Relaxed structures: amorphous Zr0.8La0.2O1.16N0.5 on 4H-SiC

The learned potential PET-MAD made the insulator by melting and quenching. DFT then relaxed each cell, the stacks only partly.

A cell of the glass alone (La8N20O46Zr32), relaxed in r2SCAN:
106
Lattice="11.4861 -0.1022 0.0838 -0.1022 11.4264 0.2155 0.0838 0.2155 11.6126" pbc="T T T"
Zr 2.17 10.291 0.52
O 6.255 1.637 0.562
O 2.052 1.032 0.732
Zr 8.28 1.201 0.657
O 10.365 0.203 0.912
Zr 4.158 1.666 0.877
O 2.234 6.151 1.146
Zr 10.167 9.594 1.108
N 9.65 2.783 1.341
N 0.606 9.095 1.271
La 5.745 10.14 1.479
Zr 0.309 5.598 1.611
Zr 0.025 1.811 1.652
Zr 7.958 6.864 2.125
O 4.308 3.157 2.157
La 4.251 5.34 2.151
N 9.85 6.052 2.292
O 7.723 0.241 2.45
O 3.031 9.929 2.362
O 4.534 0.53 2.516
O 5.772 7.45 2.47
O 7.396 4.883 2.642
N 8.875 8.815 2.563
O 0.216 3.839 2.774
Zr 9.307 4.051 2.95
Zr 1.726 8.382 3.104
O 0.394 0.874 3.364
N 0.703 6.568 3.551
La 6.16 1.907 3.664
N 5.716 10.084 4.13
Zr 10.247 7.305 4.151
Zr 7.985 10.171 4.165
Zr 3.709 10.705 4.231
O 2.909 5.133 4.315
O 8.089 6.807 4.252
Zr 5.42 8.072 4.413
N 0.497 9.133 4.408
N 8.272 3.106 4.508
Zr 0.815 4.723 4.618
N 3.425 8.553 4.61
O 5.519 3.923 4.792
O 10.225 5.098 4.835
Zr 7.289 5.033 4.96
O 9.738 10.077 5.066
Zr 0.185 11.078 5.149
O 7.652 0.387 5.246
O 4.676 0.943 5.318
N 5.698 6.432 5.715
Zr 4.201 5.099 5.847
O 2.216 11.38 5.782
N 1.522 3.062 5.916
N 7.352 8.883 5.955
Zr 8.705 1.897 6.105
O 10.245 7.42 6.234
N 10.483 0.739 6.416
Zr 3.178 1.894 6.452
O 0.554 5.451 6.607
La 1.358 7.899 6.553
N 7.988 5.305 6.895
La 5.946 10.678 6.852
Zr 0.063 2.264 7.22
O 9.89 3.379 7.177
Zr 10.03 5.587 7.235
O 2.926 6.128 7.182
Zr 6.943 7.298 7.202
O 0.417 10.021 7.219
La 9.513 9.573 7.32
N 3.914 3.671 7.49
O 7.387 2.115 7.605
Zr 1.972 4.489 7.803
O 5.537 8.477 8.033
N 1.929 1.535 8.086
Zr 1.964 10.857 8.383
N 4.097 10.97 8.549
Zr 7.758 3.903 8.62
O 2.379 8.769 8.619
O 11.248 7.094 8.741
O 7.591 10.649 8.69
O 8.332 7.852 8.79
O 6.337 5.604 8.964
O 0.212 3.18 9.144
N 9.37 5.069 9.333
Zr 4.253 9.087 9.439
O 6.088 3.219 9.601
Zr 4.519 4.46 9.616
La 6.135 0.984 9.743
O 2.428 4.709 9.721
O 4.205 6.833 9.879
Zr 1.794 2.055 10.237
Zr 9.892 6.885 10.19
Zr 7.867 9.493 10.301
O 1.422 11.361 10.328
O 8.702 2.559 10.37
La 1.893 7.037 10.437
O 3.731 2.624 10.55
Zr 6.16 6.729 10.612
Zr 10.369 3.771 10.752
O 5.953 8.848 10.809
O 9.835 9.02 10.858
O 3.09 8.984 11.193
N 11.168 5.748 11.346
N 7.712 11.033 11.547
O 0.648 3.118 11.589
O 5.311 5.236 11.56
O 7.952 7.142 11.591
O 4.365 11.407 11.656

A cell of the glass alone (La8N20O46Zr32), relaxed in r2SCAN:
106
Lattice="11.5023 -0.3674 0.1424 -0.3674 11.7693 -0.2156 0.1424 -0.2156 11.2406" pbc="T T T"
O 3.937 2.372 0.033
La 1.81 3.319 0.017
N 10.624 9.299 0.276
Zr 0.895 11.022 0.289
N 7.514 8.427 0.609
O 5.365 5.56 0.713
N 5.123 10.353 0.7
N 6.356 1.148 0.785
O 8.823 2.825 0.785
Zr -0.036 7.997 0.994
Zr 9.707 4.766 1.157
N 2.748 11.571 1.201
Zr 6.991 6.556 1.316
N 8.791 -0.151 1.383
O 11.368 3.581 1.37
O 3.902 7.793 1.36
La 5.528 3.252 1.531
Zr 8.963 9.614 1.574
O 2.584 5.278 1.671
O 1.474 9.191 1.71
La 10.615 1.419 2.069
Zr 3.592 9.74 2.051
Zr 6.434 11.493 2.264
O 1.503 2.736 2.643
N 8.25 5.522 2.645
N 11.071 5.837 2.565
N 0.597 0.037 2.723
Zr 3.905 6.397 2.934
N 10.287 8.495 2.927
Zr 2.529 0.988 3.042
O 4.417 1.873 3.047
Zr 1.006 4.78 3
O 6.036 6.98 3.178
N 7.682 10.05 3.328
O 5.069 10.374 3.433
O 5.031 4.758 3.471
Zr 0.438 10.034 3.509
O 2.534 10.806 3.74
Zr 9.709 6.683 3.902
O 6.736 1.099 3.986
O 3.894 8.269 3.99
O 9.714 1.857 4.095
O 2.269 6.041 4.237
Zr 6.214 8.736 4.184
Zr 6.882 5.254 4.439
O 8.099 7.868 4.808
O 0.372 4.105 4.922
Zr 4.876 1.859 5.012
O 2.742 1.615 5.066
Zr 8.886 9.871 5.144
O 1.443 9.038 5.159
La 0.207 1.596 5.336
Zr 8.15 1.848 5.281
N 6.549 3.38 5.268
O 8.878 5.092 5.283
N 10.836 10.405 5.263
O 11.075 6.54 5.444
Zr 3.632 9.972 5.351
O 8.443 -0.07 5.882
Zr 1.628 7.197 5.866
O 4.958 0.107 6.074
N 5.57 9.082 6.175
Zr 10.57 4.689 6.296
O 6.163 5.906 6.276
O 9.881 2.639 6.601
Zr 0.45 10.309 6.834
O 4.386 2.812 6.951
O 3.314 7.27 6.978
N 2.621 10.288 7.099
O 0.826 5.738 7.237
O 8.604 9.566 7.174
N 0.94 0.563 7.284
Zr 6.008 3.991 7.262
O 7.314 1.96 7.39
La 6.563 11.171 7.427
Zr 5.36 7.4 7.485
La 2.58 4.267 7.744
O 0.891 8.327 7.785
La 3.352 0.719 7.998
Zr 8.932 2.796 8.353
O 9.972 4.651 8.363
O 4.649 5.232 8.369
O 7.406 4.221 8.701
O 10.84 10.281 8.794
N 6.969 7.554 8.933
Zr 2.58 9.133 8.86
O 1.675 2.4 9.038
N 9.896 7.291 8.975
Zr 9.183 9.162 9.025
Zr 0.09 0.917 9.139
Zr 0.214 6.716 9.082
O 5.286 -0.087 9.245
Zr 8.316 6.046 9.264
N 9.653 1.255 9.422
O 4.448 8.325 9.377
O 7.537 10.41 9.726
O 1.94 5.082 9.754
N 2.252 10.851 9.841
O 1.604 7.762 10.284
Zr 6.292 9.02 10.514
La 3.704 6.283 10.664
O 10.954 5.842 11.127
Zr 4.684 0.103 11.2
Zr 8.314 0.84 11.167
O 0.581 0.873 11.172
O 8.313 5.358 11.159

A cell of the glass alone (La8N20O46Zr32), relaxed in r2SCAN:
106
Lattice="11.1243 0.0505 -0.0585 0.0505 11.4395 -0.1009 -0.0585 -0.1009 11.5147" pbc="T T T"
O 7.307 4.438 0.159
N 4.168 11.338 0.157
O 0.392 0.259 0.282
Zr 8.392 8.882 0.278
Zr 5.991 5.946 0.364
O 0.887 4.352 0.468
O 4.655 7.731 0.452
Zr 2.814 3.507 0.581
O 6.707 10.033 0.554
O 7.283 1.354 0.719
O 10.307 8.149 0.714
O 7.516 7.176 1.129
O 4.642 2.452 1.267
La 8.852 3.36 1.319
Zr 4.875 9.551 1.363
O 2.08 1.812 1.599
O 2.006 6.828 1.648
Zr 1.084 8.718 1.926
N 2.663 10.201 1.917
O 9.687 5.436 2.003
O 5.384 5.256 2.129
Zr 7.642 11.295 2.088
Zr 0.363 0.643 2.346
O 9.382 0.992 2.301
Zr 0.587 5.445 2.27
Zr 3.615 0.682 2.512
O 2.607 4.322 2.476
O 5.6 11.217 2.617
N 8.513 9.386 2.681
Zr 8.907 7.236 2.816
Zr 5.483 3.43 3.042
O 10.962 2.662 3.122
O 10.974 7.396 3.146
O 5.179 8.514 3.099
N 0.124 10.256 3.179
La 3.94 6.648 3.43
N 7.447 3.148 3.558
N 1.853 0.815 3.924
Zr 1.83 2.933 3.854
O 2.163 8.374 3.913
N 4.06 2.281 4.079
O 7.827 0.203 4.197
Zr 9.122 2.009 4.212
N 0.801 5.051 4.269
Zr 1.781 10.315 4.571
Zr 9.551 10.34 4.597
O 5.124 4.756 4.674
O 8.476 6.759 4.675
O 3.842 10.701 4.696
La 6.083 9.829 4.848
Zr 0.995 7.009 4.991
O 9.612 3.536 5.62
N 9.869 0.749 5.694
La 7.345 4.701 5.657
Zr 3.68 1.104 5.764
N 2.837 6.216 5.793
O 0.11 9.482 5.795
N 1.895 2.972 5.962
O 8.363 9.532 6.091
Zr 0.244 4.322 6.245
Zr 3.706 4.366 6.184
O 5.461 0.171 6.638
O 5.405 8.261 6.562
O 2.065 0.182 6.745
N 0.176 6.367 6.785
La 9.294 7.612 6.988
O 2.248 8.794 7.183
N 7.54 2.959 7.315
Zr 9.523 1.899 7.355
N 4.057 2.386 7.507
O 5.179 4.994 7.457
O 7.658 6.158 7.622
Zr 0.838 10.283 7.737
Zr 2.212 6.802 7.769
Zr 6.07 1.668 7.984
O 2.594 4.698 8.046
Zr 1.747 2.082 8.057
N -0.007 3.334 8.113
Zr 5.761 7.014 8.135
La 4.271 9.855 8.159
O 10.793 8.928 8.608
N 0.064 0.696 8.665
La 7.886 10.166 8.77
N 8.397 0.985 8.884
N 3.768 7.223 9.065
O 6.155 8.71 9.106
O 2.336 10.646 9.206
Zr 4.247 4.26 9.252
O 5.789 0.082 9.39
La 7.925 4.368 9.384
O 5.599 2.739 9.813
O 5.994 5.639 9.804
O 1.236 6.269 9.78
O 9.936 5.677 9.921
O 2.286 2.878 9.995
Zr 0.26 4.273 9.987
O 8.739 8.061 9.969
Zr 9.937 0.846 10.273
Zr 10.8 7.682 10.261
O 9.898 2.906 10.666
Zr 2.92 6.962 10.945
O 9.027 10.575 10.885
Zr 5.563 1.091 11.187
N 3.793 4.991 11.183
N 1.503 8.639 11.233
Zr 2.136 10.637 11.224

A cell of the glass alone (La8N20O46Zr32), relaxed in r2SCAN:
106
Lattice="11.2235 0.0069 0.1089 0.0069 11.6619 -0.2471 0.1089 -0.2471 11.3635" pbc="T T T"
Zr 6.841 8.14 -0.086
N 5.825 9.942 -0.109
Zr 0.685 11.523 -0.14
N 5.185 6.515 -0.005
Zr 8.542 10.974 -0.027
O 11.074 6.722 0.149
N 7.537 1.154 0.533
Zr 9.283 2.476 0.682
N 0.918 9.678 0.706
N 4.987 2.113 0.781
O 2.488 6.244 0.999
O 3.634 11.067 1.069
O 10.105 0.512 1.226
Zr 1.075 4.56 1.308
Zr 7.076 5.54 1.406
O 2.621 3.381 1.586
N 7.995 3.715 1.737
O 7.801 10.413 1.825
Zr 4.194 6.902 1.864
O 6.354 7.702 1.926
La 10.456 8.073 1.939
N 1.501 0.633 2.01
N 10.8 3.213 2.022
Zr 5.562 10.193 2.039
Zr 6.505 2.047 2.11
O 5.129 4.933 2.142
Zr 3.411 1.536 2.246
N 3.887 8.871 2.443
Zr 2.062 10.059 2.36
N 8.495 6.327 2.73
O 0.128 5.78 2.862
N 5.353 0.489 3.106
Zr 9.535 4.609 3.126
Zr 11.09 1.354 3.171
O 1.133 8.423 3.378
O 8.958 1.529 3.72
O 3.242 6.155 3.813
O 11.021 11.132 3.799
Zr 7.357 7.658 3.933
O 6.303 9.469 3.913
O 6.408 3.291 4.023
O 9.2 8.773 4.046
La 8.332 10.996 4.043
N 3.601 2.553 4.134
Zr 4.647 4.446 4.159
O 2.766 10.924 4.297
Zr 1.273 6.654 4.43
O 5.907 6.283 4.501
O 0.888 1.697 4.972
La 4.131 8.567 5.003
N 9.35 4.117 5.084
Zr 4.852 0.448 5.219
Zr 7.818 2.585 5.234
Zr 1.063 11.43 5.292
O 6.795 0.799 5.532
O 10.734 6.896 5.743
N 1.431 4.856 5.802
Zr 2.45 2.991 5.906
O 2.138 7.703 6.058
N 7.679 7.777 6.063
Zr 9.499 8.534 6.123
O 4.924 10.43 6.1
N 4.185 4.356 6.311
Zr 10.543 4.939 6.478
O 8.301 10.331 6.557
O 10.946 10.381 6.554
O 4.181 1.566 6.815
La 6.729 5.816 6.787
N 7.157 3.37 6.959
Zr 3.008 5.968 7.044
O 2.15 11.177 7.046
N 4.634 7.267 7.258
O 9.253 1.294 7.587
La 6.397 9.532 7.679
Zr 5.359 3.03 7.842
O 10.805 3.467 7.808
O 1.987 2.344 7.856
O 8.985 5.256 7.944
La 1.139 9.14 8.03
Zr 9.418 11.123 8.065
O 9.886 8.753 8.179
Zr 8.761 3.067 8.448
Zr 2.938 0.664 8.746
O 0.76 6.939 8.732
O 5.56 4.768 8.875
O 3.105 5.552 9.024
O 6.74 7.633 9.204
O 4.718 11.146 9.219
O 6.946 2.229 9.295
O 7.749 11.003 9.325
Zr 0.633 2.938 9.403
Zr 4.89 6.662 9.356
O 4.376 2.089 9.489
La 9.641 6.845 9.621
O 2.222 10.594 9.673
O 10.421 10.955 9.911
O 3.293 7.991 10.082
O 1.527 1.29 10.213
N 9.877 2.838 10.219
Zr 6.072 0.883 10.428
Zr 1.741 6.44 10.427
N 1.476 4.3 10.635
Zr 3.911 9.844 10.693
La 4.113 3.867 11.114
O 8.076 6.03 11.176
O 8.886 8.639 11.189

A cell of the glass alone (La8N20O46Zr32), relaxed in r2SCAN:
106
Lattice="11.3491 0.0073 -0.0802 0.0073 11.7211 0.1728 -0.0802 0.1728 11.4178" pbc="T T T"
O 8.485 5.778 0.145
La 5.745 5.156 0.239
Zr 9.784 1.959 0.423
N 4.502 9.765 0.523
O 9.438 11.617 0.73
O 1.077 6.935 0.786
N 9.846 8.061 0.841
O 7.507 9.525 0.768
Zr 10.426 5.834 1.131
O 3.947 1.033 1.324
O 7.988 1.777 1.443
O 0.91 4.517 1.417
O 3.728 4.108 1.455
N 0.223 1.594 1.636
O 9.715 3.742 1.62
Zr 5.821 8.454 1.61
Zr 2.594 5.874 1.71
La 0.196 10.925 1.934
O 3.745 7.618 2.071
O 6.219 6.426 2.16
O 2.341 10.29 2.406
La 7.784 11.297 2.581
Zr 4.142 2.673 2.925
Zr 0.154 3.139 2.884
Zr 9.648 8.349 2.999
O 5.767 10.245 3.005
Zr 3.96 11.206 2.952
O 6.057 2.353 3.143
Zr 8.145 2.805 3.107
N 10.16 6.411 3.115
N 0.38 8.848 3.468
Zr 2.465 8.452 3.558
O 1.999 2.906 3.696
O 9.77 10.768 3.71
N 2.135 6.187 3.76
N 7.483 8.402 3.809
O 7.681 4.512 3.957
Zr 6.929 6.403 4.122
N 3.748 0.98 4.185
N 10.027 2.553 4.155
O 7.894 1.022 4.384
O 4.472 4.005 4.467
O 3.826 9.642 4.476
Zr 0.266 6.703 4.708
O 0.638 0.199 5.029
Zr 5.742 9.121 5.015
Zr 9.821 0.729 5.085
N 5.124 6.982 5.053
Zr 3.646 5.575 5.183
Zr 2.137 1.61 5.325
O 10.307 8.163 5.438
Zr 0.302 9.754 5.594
La 5.804 1.5 5.705
O 11.018 5.127 5.659
N 1.764 8.143 5.652
O 5.724 10.902 6.044
La 8.842 4.071 6.063
O 7.745 6.226 6.11
O 1.843 3.437 6.45
O 10.052 10.548 6.732
O 9.456 1.746 6.756
O 6.485 8.704 6.954
N 3.357 1.354 7.069
O 6.719 3.247 7.209
O 3.999 5.03 7.156
La 8.797 8.253 7.186
Zr 0.582 4.667 7.514
N 1.318 10.075 7.646
Zr 2.251 8.188 7.679
La 5.971 6.305 7.764
O 6.53 0.674 7.88
Zr 3.36 3.323 8.056
N 1.125 6.531 8.083
Zr 5.953 10.484 8.068
N 10.078 4.137 8.166
O 0.505 0.836 8.34
O 4.15 7.8 8.408
Zr 2.537 11.698 8.489
Zr 10.908 10.703 8.636
Zr 10.193 2.062 8.665
N 8.164 6.822 8.986
Zr 6.604 2.45 9.105
O 9.365 0.187 9.17
O 10.152 8.854 9.247
N 4.195 10.494 9.194
N 1.892 4.109 9.287
O 7.447 9.679 9.345
O 4.683 2.858 9.519
O 6.783 4.572 9.678
Zr 8.867 5.084 9.686
O 8.573 2.697 9.999
O 1.932 8.235 9.958
O 2.698 0.849 10.134
Zr 1.554 6.042 10.059
O 11.133 2.491 10.424
O 10.824 6.008 10.416
Zr 4.012 8.509 10.42
N 6.41 0.646 10.585
Zr 7.964 7.923 10.746
Zr 7.97 11.169 10.675
O 0.292 10.451 10.878
Zr -0.025 8.529 10.955
O 3.401 6.299 11.081
N 5.898 7.649 11.052
Zr 4.486 11.754 11.066
La 1.913 2.636 11.388

A cell of the glass alone (La8N20O46Zr32), relaxed in r2SCAN:
106
Lattice="11.287 0.0114 -0.1699 0.0114 11.4219 0.0825 -0.1699 0.0825 11.5571" pbc="T T T"
Zr 6.238 9.647 -0.015
Zr 7.258 1.19 0.091
N 9.372 7.167 0.16
Zr 3.999 1.487 0.256
La 6.072 4.502 0.264
O 11.238 2.748 0.441
N 6.26 7.115 0.369
O 10.86 10.432 0.767
Zr 0.773 0.844 0.93
O 0.678 7.671 0.86
La 2.216 9.372 0.859
N 5.804 2.1 1.391
O 11.106 5.352 1.467
Zr 1.519 3.902 1.554
O 4.142 5.101 1.597
Zr 4.464 7.082 1.565
Zr 7.957 7.074 1.567
N 7.822 9.288 1.556
N 2.559 2.124 1.74
O 8.436 1.227 1.84
O 7.663 5.104 1.846
O 5.026 9.335 1.775
La 9.333 3.54 1.969
N 2.682 7.799 2.713
La 9.613 10.748 2.79
Zr 0.771 6.952 2.928
O 0.964 11.363 2.931
O 0.162 3.02 3.129
Zr 6.617 1.623 3.235
Zr 6.506 9.266 3.236
O 1.861 5.077 3.325
O 5.19 6.955 3.573
O 10.767 8.498 3.57
O 7.738 3.197 3.826
La 2.715 1.134 3.942
N 7.834 7.613 3.869
La 4.233 4.466 3.975
N 7.171 11.042 3.973
O 4.952 2.1 4.193
O 10.813 5.839 4.16
Zr 3.57 8.051 4.556
Zr 0.64 3.985 4.772
Zr 9.575 7.31 4.938
N 3.198 10.165 4.899
O 9.965 11.432 5.123
O 2.605 3.294 5.184
O 1.585 7.748 5.188
O 5.569 8.802 5.287
O 6.083 4.893 5.444
Zr 6.547 6.93 5.42
La 0.788 10.014 5.374
O 0.708 1.925 5.586
O 10.016 3.581 5.817
Zr 7.841 3.759 5.754
Zr 7.852 11.004 5.95
N 3.802 6.223 6.022
O 8.052 1.636 6.061
N 8.559 5.783 6.098
O 8.836 9.052 6.093
Zr 10.253 1.549 6.472
Zr 4.24 10.254 6.646
O 0.914 4.945 6.729
Zr 2.004 6.692 6.866
O 10.732 7.231 6.965
O 6.119 11.104 7.019
Zr 2.218 2.317 7.123
N 3.38 0.635 7.236
Zr 10.263 5.266 7.296
Zr 5.088 5.132 7.449
O 6.347 6.941 7.509
O 3.332 8.604 7.455
O 6.782 3.683 7.648
O 0.511 9.738 7.637
O 9.205 11.148 7.656
N 3.844 3.581 7.837
O 0.6 0.979 7.862
Zr 9.883 9.01 7.879
La 5.385 1.638 8.2
N 9.653 2.546 8.407
O 1.492 3.207 8.876
O 2.026 6.509 8.91
Zr 8.14 3.705 9.341
O 4.468 5.929 9.318
N 8.538 8.403 9.295
Zr 9.134 0.556 9.372
N 10.072 4.999 9.422
Zr 1.019 11.03 9.382
O 7.334 1.715 9.54
Zr 6.86 7.301 9.471
Zr 3.449 7.98 9.476
Zr 2.866 4.547 9.656
O 5.391 8.79 9.744
O 10.513 10.109 9.664
O 7.065 5.331 9.822
O 2.152 9.434 9.933
Zr -0.074 3.186 10.077
O 10.921 1.073 10.245
O 4.113 3.168 10.626
N 7.99 10.894 10.928
N 1.316 4.689 11.108
N 5.27 0.161 11.165
N 2.064 0.368 11.205
Zr 10.942 6.236 11.198
Zr 9.337 9.296 11.242
O 8.045 3.225 11.358
O 3.277 7.69 11.474
